Relaxed structures from a DFT study of Al(dmap)(CH3) adsorbed on Cu(111)

They can include metastable forms and reference structures, such as a clean host or a free molecule. Learned potentials proposed many of the starting structures, and made any amorphous part.

A slab (AlC6Cu64H15NO), relaxed in rev-vdW-DF2 with the first 32 atoms held:
88
Lattice="10.2041 0 0 -5.102 8.837 0 0 0 25" pbc="T T F"
Cu 1.276 0.736 6
Cu 3.826 0.736 6
Cu 6.378 0.736 6
Cu 8.929 0.736 6
Cu 0 2.946 6
Cu 2.551 2.946 6
Cu 5.102 2.946 6
Cu 7.653 2.946 6
Cu -1.276 5.155 6
Cu 1.275 5.155 6
Cu 3.826 5.155 6
Cu 6.378 5.155 6
Cu -2.551 7.364 6
Cu 0 7.364 6
Cu 2.551 7.364 6
Cu 5.102 7.364 6
Cu 0 0 8.083
Cu 2.551 0 8.083
Cu 5.102 0 8.083
Cu 7.653 0 8.083
Cu -1.276 2.209 8.083
Cu 1.275 2.209 8.083
Cu 3.826 2.209 8.083
Cu 6.378 2.209 8.083
Cu -2.551 4.418 8.083
Cu 0 4.418 8.083
Cu 2.551 4.418 8.083
Cu 5.102 4.418 8.083
Cu -3.827 6.628 8.083
Cu -1.276 6.628 8.083
Cu 1.276 6.628 8.083
Cu 3.826 6.628 8.083
Cu 2.519 1.49 10.145
Cu 7.614 1.486 10.118
Cu 3.789 3.703 10.14
Cu 6.348 3.7 10.138
Cu -2.583 5.909 10.148
Cu 2.516 5.912 10.144
Cu 5.067 5.911 10.141
Cu -3.859 8.119 10.14
Cu 3.788 8.129 10.15
Cu -0.041 1.508 10.18
Cu 5.077 1.489 10.159
Cu -1.293 3.696 10.172
Cu 1.22 3.693 10.184
Cu -0.035 5.914 10.151
Cu -1.308 8.117 10.151
Cu 1.241 8.124 10.156
Cu 1.242 0.742 12.191
Cu 3.794 0.754 12.213
Cu 6.345 0.758 12.248
Cu 8.851 0.765 12.237
Cu 2.525 2.964 12.189
Cu 5.055 2.973 12.198
Cu 7.602 2.957 12.176
Cu -1.323 5.19 12.212
Cu 1.238 5.197 12.205
Cu 3.787 5.183 12.204
Cu 6.336 5.178 12.202
Cu -2.592 7.386 12.219
Cu -0.041 7.392 12.228
Cu 2.505 7.384 12.216
Cu 5.061 7.39 12.184
Cu -0.024 2.969 12.378
Al 8.403 1.974 14.443
H 4.612 7.795 14.534
H 2.437 2.657 14.567
O -0.312 2.982 14.643
H 1.001 0.651 14.863
H 6.256 3.315 14.881
H 1.973 4.202 15.327
C 6.792 2.546 15.46
C 1.987 3.112 15.468
H 3.104 7.671 15.473
C 4.155 7.989 15.515
H 6.085 1.711 15.605
C 0.577 2.593 15.685
N 9.33 0.599 15.819
C 0.542 1.066 15.779
H 2.634 2.872 16.327
H 4.689 7.406 16.287
H 7.03 2.98 16.447
H 0.198 3.03 16.634
H 1.096 0.683 16.656
H 7.712 0.496 17.179
C 8.763 0.808 17.173
H 8.813 1.866 17.454
H 9.327 0.209 17.909

A slab (AlC6Cu64H15NO), relaxed in rev-vdW-DF2 with the first 32 atoms held:
88
Lattice="10.2041 0 0 -5.102 8.837 0 0 0 25" pbc="T T F"
Cu 1.276 0.736 6
Cu 3.826 0.736 6
Cu 6.378 0.736 6
Cu 8.929 0.736 6
Cu 0 2.946 6
Cu 2.551 2.946 6
Cu 5.102 2.946 6
Cu 7.653 2.946 6
Cu -1.276 5.155 6
Cu 1.275 5.155 6
Cu 3.826 5.155 6
Cu 6.378 5.155 6
Cu -2.551 7.364 6
Cu 0 7.364 6
Cu 2.551 7.364 6
Cu 5.102 7.364 6
Cu 0 0 8.083
Cu 2.551 0 8.083
Cu 5.102 0 8.083
Cu 7.653 0 8.083
Cu -1.276 2.209 8.083
Cu 1.275 2.209 8.083
Cu 3.826 2.209 8.083
Cu 6.378 2.209 8.083
Cu -2.551 4.418 8.083
Cu 0 4.418 8.083
Cu 2.551 4.418 8.083
Cu 5.102 4.418 8.083
Cu -3.827 6.628 8.083
Cu -1.276 6.628 8.083
Cu 1.276 6.628 8.083
Cu 3.826 6.628 8.083
Cu -0.036 1.49 10.143
Cu 2.52 1.49 10.146
Cu 7.62 1.495 10.149
Cu -1.314 3.706 10.146
Cu 1.244 3.7 10.137
Cu -2.59 5.905 10.117
Cu 2.524 5.912 10.143
Cu -3.858 8.118 10.138
Cu 3.792 8.122 10.144
Cu 5.071 1.495 10.153
Cu 3.797 3.701 10.153
Cu 6.347 3.706 10.163
Cu -0.041 5.926 10.177
Cu 5.081 5.907 10.166
Cu -1.291 8.114 10.171
Cu 1.225 8.112 10.184
Cu 1.236 0.76 12.201
Cu 3.78 0.777 12.208
Cu 6.347 0.78 12.211
Cu 8.892 0.762 12.217
Cu -0.042 2.968 12.178
Cu 2.514 2.968 12.214
Cu 5.066 2.975 12.23
Cu 7.614 2.965 12.236
Cu -1.355 5.171 12.221
Cu 1.253 5.164 12.174
Cu 3.797 5.176 12.223
Cu -2.607 7.375 12.169
Cu 2.534 7.384 12.199
Cu 5.056 7.393 12.209
Cu 6.351 5.178 12.266
Cu -0.018 7.398 12.353
Al -1.782 6.334 14.424
O -0.264 7.316 14.506
H 0.695 4.297 14.638
H -0.691 3.212 14.872
H 1.49 6.289 14.916
H -3.691 7.95 14.976
H 1.912 8.701 15.201
C -0.04 3.942 15.374
C 0.736 6.916 15.439
C -3.292 7.061 15.49
H 6.077 6.345 15.578
N -0.858 5.069 15.88
C 1.44 8.133 16.017
H 0.49 3.453 16.212
H 7.702 3.826 16.337
C 0.03 6.089 16.518
H -2.989 7.377 16.505
H 0.715 8.79 16.524
H 2.225 7.837 16.73
C -1.831 4.527 16.855
H -0.61 6.759 17.115
H 0.749 5.592 17.195
H -2.426 5.339 17.284
H -1.304 3.987 17.661

A slab (AlC6Cu64H15NO), relaxed in rev-vdW-DF2 with the first 32 atoms held:
88
Lattice="10.2041 0 0 -5.102 8.837 0 0 0 25" pbc="T T F"
Cu 1.276 0.736 6
Cu 3.826 0.736 6
Cu 6.378 0.736 6
Cu 8.929 0.736 6
Cu 0 2.946 6
Cu 2.551 2.946 6
Cu 5.102 2.946 6
Cu 7.653 2.946 6
Cu -1.276 5.155 6
Cu 1.275 5.155 6
Cu 3.826 5.155 6
Cu 6.378 5.155 6
Cu -2.551 7.364 6
Cu 0 7.364 6
Cu 2.551 7.364 6
Cu 5.102 7.364 6
Cu 0 0 8.083
Cu 2.551 0 8.083
Cu 5.102 0 8.083
Cu 7.653 0 8.083
Cu -1.276 2.209 8.083
Cu 1.275 2.209 8.083
Cu 3.826 2.209 8.083
Cu 6.378 2.209 8.083
Cu -2.551 4.418 8.083
Cu 0 4.418 8.083
Cu 2.551 4.418 8.083
Cu 5.102 4.418 8.083
Cu -3.827 6.628 8.083
Cu -1.276 6.628 8.083
Cu 1.276 6.628 8.083
Cu 3.826 6.628 8.083
Cu 5.071 1.487 10.143
Cu -1.306 3.701 10.146
Cu 6.347 3.701 10.137
Cu -2.583 5.915 10.143
Cu -0.031 5.912 10.138
Cu 2.52 5.919 10.115
Cu 5.063 5.915 10.144
Cu -3.862 8.12 10.15
Cu -1.311 8.122 10.144
Cu -0.034 1.49 10.153
Cu 2.516 1.513 10.186
Cu 7.622 1.49 10.153
Cu 1.256 3.69 10.172
Cu 3.776 3.701 10.176
Cu 1.252 8.113 10.166
Cu 3.792 8.116 10.163
Cu 1.224 0.744 12.212
Cu 3.8 0.745 12.202
Cu 6.345 0.754 12.222
Cu 8.886 0.755 12.229
Cu -0.057 2.967 12.208
Cu 5.083 2.962 12.174
Cu 7.616 2.968 12.214
Cu -1.315 5.179 12.2
Cu 1.238 5.201 12.167
Cu 3.776 5.219 12.215
Cu 6.338 5.183 12.178
Cu -2.591 7.386 12.217
Cu -0.047 7.392 12.209
Cu 5.067 7.391 12.237
Cu 2.519 7.378 12.265
Cu 2.514 2.95 12.357
Al 2.567 5.035 14.418
O 2.465 3.23 14.512
H 5.558 3.875 14.638
H 4.219 2.212 14.942
H 5.832 5.615 14.856
H 0.221 5.903 14.975
H 2.324 0.664 15.24
C 5.51 4.696 15.366
C 3.301 2.568 15.457
C 1.194 6.001 15.483
H 1.407 7.081 15.556
N 4.128 4.867 15.871
C 2.584 1.365 16.048
H 6.195 4.479 16.206
H 4.41 6.914 16.299
H 1.654 1.68 16.546
C 3.672 3.603 16.525
H 1.075 5.594 16.503
H 3.225 0.836 16.771
C 4.128 5.994 16.831
H 2.772 3.841 17.115
H 4.455 3.229 17.21
H 3.129 6.122 17.26
H 4.857 5.809 17.638

A slab (AlC6Cu64H15NO), relaxed in rev-vdW-DF2 with the first 32 atoms held:
88
Lattice="10.2041 0 0 -5.102 8.837 0 0 0 25" pbc="T T F"
Cu 1.276 0.736 6
Cu 3.826 0.736 6
Cu 6.378 0.736 6
Cu 8.929 0.736 6
Cu 0 2.946 6
Cu 2.551 2.946 6
Cu 5.102 2.946 6
Cu 7.653 2.946 6
Cu -1.276 5.155 6
Cu 1.275 5.155 6
Cu 3.826 5.155 6
Cu 6.378 5.155 6
Cu -2.551 7.364 6
Cu 0 7.364 6
Cu 2.551 7.364 6
Cu 5.102 7.364 6
Cu 0 0 8.083
Cu 2.551 0 8.083
Cu 5.102 0 8.083
Cu 7.653 0 8.083
Cu -1.276 2.209 8.083
Cu 1.275 2.209 8.083
Cu 3.826 2.209 8.083
Cu 6.378 2.209 8.083
Cu -2.551 4.418 8.083
Cu 0 4.418 8.083
Cu 2.551 4.418 8.083
Cu 5.102 4.418 8.083
Cu -3.827 6.628 8.083
Cu -1.276 6.628 8.083
Cu 1.276 6.628 8.083
Cu 3.826 6.628 8.083
Cu 5.07 1.493 10.139
Cu 7.621 1.489 10.146
Cu 3.789 3.698 10.144
Cu -0.035 5.909 10.149
Cu 2.518 5.909 10.138
Cu -3.863 8.126 10.12
Cu -1.314 8.119 10.145
Cu 1.24 8.119 10.141
Cu 3.805 8.114 10.143
Cu -0.032 1.489 10.155
Cu 2.509 1.487 10.16
Cu -1.307 3.701 10.151
Cu 1.241 3.701 10.151
Cu 6.342 3.723 10.184
Cu -2.601 5.898 10.174
Cu 5.081 5.906 10.178
Cu 1.222 0.754 12.239
Cu 3.788 0.762 12.202
Cu 6.337 0.752 12.202
Cu 8.886 0.758 12.22
Cu -0.037 2.964 12.222
Cu 2.501 2.964 12.222
Cu 5.044 2.956 12.19
Cu 7.625 2.951 12.197
Cu -1.303 5.177 12.208
Cu 1.234 5.176 12.219
Cu 3.765 5.174 12.194
Cu -2.606 7.402 12.18
Cu -0.042 7.386 12.205
Cu 2.512 7.383 12.179
Cu 5.072 7.406 12.24
Cu 6.33 5.158 12.374
Al -3.938 7.148 14.446
H 2.968 7.221 14.539
H 5.082 3.01 14.578
O 6.539 5.37 14.633
H 3.878 5.163 14.864
H -1.802 8.507 14.891
H 6.69 2.79 15.315
C 5.696 3.232 15.47
C 3.344 7.564 15.515
C -2.728 8.35 15.469
H 3.503 8.65 15.461
H 1.925 0.51 15.619
C 5.818 4.73 15.682
C 4.449 5.405 15.779
N 4.623 6.886 15.82
H 5.221 2.747 16.337
H 2.593 7.337 16.293
H -2.439 7.942 16.453
H 6.38 4.894 16.627
H 3.869 5.064 16.658
C 5.051 7.311 17.175
H 5.21 8.396 17.182
H 5.989 6.821 17.457
H 4.269 7.051 17.91

A slab (AlC6Cu64H15NO), relaxed in rev-vdW-DF2 with the first 32 atoms held:
88
Lattice="10.2041 0 0 -5.102 8.837 0 0 0 25" pbc="T T F"
Cu 1.276 0.736 6
Cu 3.826 0.736 6
Cu 6.378 0.736 6
Cu 8.929 0.736 6
Cu 0 2.946 6
Cu 2.551 2.946 6
Cu 5.102 2.946 6
Cu 7.653 2.946 6
Cu -1.276 5.155 6
Cu 1.275 5.155 6
Cu 3.826 5.155 6
Cu 6.378 5.155 6
Cu -2.551 7.364 6
Cu 0 7.364 6
Cu 2.551 7.364 6
Cu 5.102 7.364 6
Cu 0 0 8.083
Cu 2.551 0 8.083
Cu 5.102 0 8.083
Cu 7.653 0 8.083
Cu -1.276 2.209 8.083
Cu 1.275 2.209 8.083
Cu 3.826 2.209 8.083
Cu 6.378 2.209 8.083
Cu -2.551 4.418 8.083
Cu 0 4.418 8.083
Cu 2.551 4.418 8.083
Cu 5.102 4.418 8.083
Cu -3.827 6.628 8.083
Cu -1.276 6.628 8.083
Cu 1.276 6.628 8.083
Cu 3.826 6.628 8.083
Cu -0.026 1.492 10.142
Cu 5.065 1.486 10.118
Cu 1.243 3.703 10.143
Cu 3.798 3.698 10.141
Cu -0.032 5.912 10.149
Cu 2.517 5.907 10.143
Cu 5.073 5.907 10.145
Cu 1.237 8.123 10.145
Cu 3.796 8.117 10.136
Cu 2.53 1.487 10.165
Cu 7.613 1.506 10.176
Cu -1.326 3.692 10.184
Cu 6.362 3.693 10.174
Cu -2.581 5.912 10.153
Cu -3.855 8.118 10.152
Cu -1.305 8.123 10.162
Cu 6.301 0.748 12.22
Cu 8.909 0.742 12.172
Cu 1.248 0.755 12.221
Cu -0.015 2.964 12.197
Cu 2.508 2.972 12.209
Cu 5.051 2.953 12.178
Cu -1.305 5.196 12.211
Cu 1.241 5.179 12.215
Cu 3.79 5.176 12.201
Cu 6.334 5.192 12.209
Cu -2.586 7.391 12.229
Cu -0.038 7.381 12.236
Cu 2.511 7.384 12.177
Cu 5.068 7.384 12.213
Cu 3.8 0.756 12.263
Cu 7.637 2.975 12.356
Al 5.903 1.883 14.432
O 7.425 2.857 14.52
H 3.235 8.612 14.627
H 9.155 1.762 14.856
H 1.818 7.569 14.875
H 3.979 3.49 14.986
H -0.532 4.155 15.157
C 8.441 2.409 15.412
C 2.496 8.28 15.369
C 4.394 2.607 15.501
H 3.568 1.883 15.604
N 6.82 0.596 15.881
C -0.994 3.59 15.981
H 3.018 7.776 16.203
H 0.047 8.238 16.368
C 7.745 1.591 16.504
H 4.707 2.933 16.51
H -1.673 4.263 16.527
H -0.192 3.252 16.657
C 5.848 0.082 16.873
H 7.137 2.273 17.12
H 8.47 1.073 17.159
H 5.284 0.912 17.312
H 1.271 8.365 17.67
